Relaxed surfaces of MgAlB4 (Immm)

Miller indices refer to the conventional cell with roughly a = 3.0 Å, b = 5.3 Å, c = 6.7 Å. A slab's termination, or an adsorbate's site, needn't be the most stable one. Unless it was free, the lattice is the bulk crystal's, which may come from another functional.

A (001) slab (10 Al, 40 B and 10 Mg atoms), relaxed in r2SCAN:
60
Lattice="6.0678 0 0 3.0238 5.2606 0 0 0 31.0033" pbc="T T F"
Mg 0 0 7.16
Al 3.034 0 7.354
B 1.503 0.901 8.83
B 4.555 0.916 8.826
B 6.063 1.75 8.811
B 3.041 1.76 8.836
B 3.029 3.511 8.811
B 6.051 3.5 8.836
B 4.537 4.345 8.826
B 7.588 4.36 8.83
Al 4.546 2.63 10.396
Al 0 0 10.461
Mg 3.034 0 10.486
Mg 1.512 2.63 10.452
B 3.032 1.756 12.149
B 6.06 3.505 12.149
B 1.516 0.878 12.157
B 4.55 0.878 12.171
B 6.062 1.754 12.165
B 3.03 3.507 12.165
B 4.541 4.383 12.171
B 7.575 4.382 12.157
Mg 0 0 13.825
Al 3.034 0 13.814
Al 1.512 2.63 13.807
Mg 4.546 2.63 13.823
B 1.516 0.878 15.508
B 4.549 0.877 15.494
B 3.031 1.753 15.51
B 6.064 1.752 15.495
B 3.027 3.508 15.495
B 6.061 3.508 15.51
B 4.543 4.383 15.494
B 7.576 4.383 15.508
Al 0 0 17.196
Mg 3.034 0 17.181
Mg 1.512 2.63 17.178
Al 4.546 2.63 17.19
B 1.518 0.877 18.839
B 3.03 1.753 18.833
B 6.063 1.752 18.846
B 3.028 3.508 18.846
B 6.062 3.508 18.833
B 7.574 4.384 18.839
B 4.548 0.874 18.855
B 4.544 4.386 18.855
Al 1.512 2.63 20.542
Mg 4.546 2.63 20.517
Mg 0 0 20.551
Al 3.034 0 20.607
B 1.517 0.881 22.192
B 4.539 0.87 22.167
B 3.025 1.714 22.177
B 6.076 1.73 22.174
B 3.015 3.531 22.174
B 6.067 3.546 22.177
B 4.553 4.391 22.167
B 7.575 4.38 22.192
Al 4.546 2.63 23.649
Mg 1.512 2.63 23.843

A (001) slab (5 Al, 20 B and 5 Mg atoms), relaxed in r2SCAN with the first 12 atoms held:
30
Lattice="3.0389 0 0 0 5.2519 0 0 0 29.3407" pbc="T T F"
Mg 0 0 12.171
Al 1.519 2.626 12.171
B 1.519 0.875 13.833
B 0 1.751 13.845
B 0 3.501 13.845
B 1.519 4.377 13.833
Al 0 0 15.507
Mg 1.519 2.626 15.507
B 1.519 0.875 17.182
B 0 1.751 17.17
B 0 3.501 17.17
B 1.519 4.377 17.182
B 1.519 0.869 7.208
B 0 1.738 7.214
B 0 3.514 7.214
B 1.519 4.383 7.208
Al 0 0 8.731
Mg 1.519 2.626 8.814
B 1.519 0.875 10.527
B 0 1.746 10.511
B 0 3.506 10.511
B 1.519 4.377 10.527
Mg 0 0 18.841
Al 1.519 2.626 18.84
B 1.519 0.886 20.493
B 1.519 4.366 20.493
B 0 1.761 20.554
B 0 3.491 20.554
Al 0 0 22.038
Mg 1.519 2.626 22.343

A (013) slab (5 Al, 20 B and 5 Mg atoms), relaxed in r2SCAN with the first 12 atoms held:
30
Lattice="3.0389 0 0 1.5194 8.5554 0 0 0 23.8789" pbc="T T F"
B 1.519 7.281 10.222
Mg 3.039 2.603 10.398
B 3.039 6.479 10.574
B 3.039 4.868 11.257
Al 1.519 0.185 11.422
B 1.519 4.057 11.588
B 1.519 2.445 12.27
Mg 1.519 6.322 12.446
B 3.039 1.643 12.622
B 3.039 0.032 13.305
Al 3.039 3.904 13.47
B 3.039 7.776 13.636
B 1.517 5.516 7.238
B 3.036 5.129 7.29
Al 3.039 1.347 7.473
B 3.039 3.514 8.106
Mg 3.039 7.429 8.164
B 1.519 2.782 8.495
B 1.519 1.149 9.267
B 3.039 0.316 9.527
Al 1.52 5.028 9.487
B 3.039 6.152 14.306
Mg 1.52 1.525 14.506
B 1.52 5.374 14.695
B 1.52 3.729 15.434
Al 1.52 7.652 15.562
B 3.04 2.963 15.722
B 3.04 1.193 16.415
B 1.52 0.538 16.595
Mg 3.039 5.267 16.609

A (103) slab (12 Al, 48 B and 12 Mg atoms), relaxed in r2SCAN with the first 30 atoms held:
72
Lattice="5.2519 0 0 0 11.2981 0 0 0 24.6456" pbc="T T F"
B 1.751 1.463 10.306
B 3.501 1.463 10.306
B 0.875 7.112 10.306
B 4.377 7.112 10.306
Mg 0 4.904 10.75
Mg 2.626 10.553 10.75
B 0.875 2.696 11.194
B 4.377 2.696 11.194
B 1.751 8.345 11.194
B 3.501 8.345 11.194
Al 0 0.481 11.647
Al 2.626 6.13 11.647
B 1.751 3.915 12.101
B 3.501 3.915 12.101
B 0.875 9.565 12.101
B 4.377 9.565 12.101
Mg 2.626 1.707 12.545
Mg 0 7.356 12.545
B 0.875 5.148 12.989
B 4.377 5.148 12.989
B 1.751 10.797 12.989
B 3.501 10.797 12.989
Al 0 2.933 13.442
Al 2.626 8.583 13.442
B 0.875 0.719 13.896
B 4.377 0.719 13.896
B 1.751 6.368 13.896
B 3.501 6.368 13.896
Mg 2.626 4.16 14.34
Mg 0 9.809 14.34
Mg 2.624 5.617 7.138
Mg 0.002 11.266 7.138
B 1.834 3.467 7.773
B 3.417 3.469 7.772
B 0.792 9.116 7.773
B 4.461 9.118 7.772
Al 2.625 1.349 8.188
Al 0.001 6.998 8.188
B 0.844 4.726 8.411
B 4.406 4.724 8.414
B 1.782 10.375 8.411
B 3.472 10.373 8.414
Mg 0 2.482 8.832
Mg 2.626 8.131 8.832
B 0.851 0.247 9.395
B 4.402 0.247 9.393
B 1.775 5.896 9.395
B 3.476 5.896 9.393
Al 2.625 3.7 9.941
Al 0.001 9.349 9.941
B 1.695 1.982 14.731
B 0.931 7.631 14.731
B 3.46 1.96 14.771
B 4.418 7.609 14.771
Al 0.043 5.409 15.121
Al 2.583 11.058 15.121
B 0.756 3.18 15.69
B 1.87 8.829 15.69
B 4.298 3.098 15.772
B 3.58 8.747 15.772
Mg 5.22 0.907 16.273
Mg 2.658 6.556 16.273
B 1.613 4.404 16.608
B 1.013 10.053 16.608
B 3.309 4.264 16.745
B 4.569 9.913 16.745
Al 2.4 2.248 16.834
Al 0.226 7.897 16.834
B 1.972 0.154 17.26
B 4.531 5.111 17.323
B 0.654 5.803 17.26
B 3.347 10.76 17.323

A (112) slab (5 Al, 20 B and 5 Mg atoms), relaxed in r2SCAN:
30
Lattice="4.5097 0 0 -2.0343 5.7166 0 0 0 23.2781" pbc="T T F"
B 3.283 1.136 7.343
Mg 1.058 2.002 7.263
B 2.294 4.087 7.284
Al 0.113 4.899 7.474
B 3.271 2.782 7.717
B 2.348 5.67 7.797
B 0.862 0.316 9.24
B -0.17 3.162 9.202
Al 3.073 1.112 9.627
Mg 2.078 3.963 9.59
B 0.817 1.915 9.872
B -0.192 4.764 9.896
B 1.832 2.28 11.289
B 0.841 5.136 11.285
Mg 0.596 0.223 11.639
Al -0.421 3.081 11.639
B 2.827 1.026 11.993
B 1.836 3.882 11.989
B 3.86 1.398 13.382
B 2.851 4.247 13.406
Mg 1.59 2.199 13.688
Al 0.595 5.051 13.651
B 0.33 0.129 14.038
B -0.671 3 14.076
B 1.32 0.493 15.481
B 0.397 3.38 15.561
Al 3.555 1.263 15.804
B 0.385 5.027 15.935
B 1.373 2.075 15.994
Mg 2.609 4.16 16.015
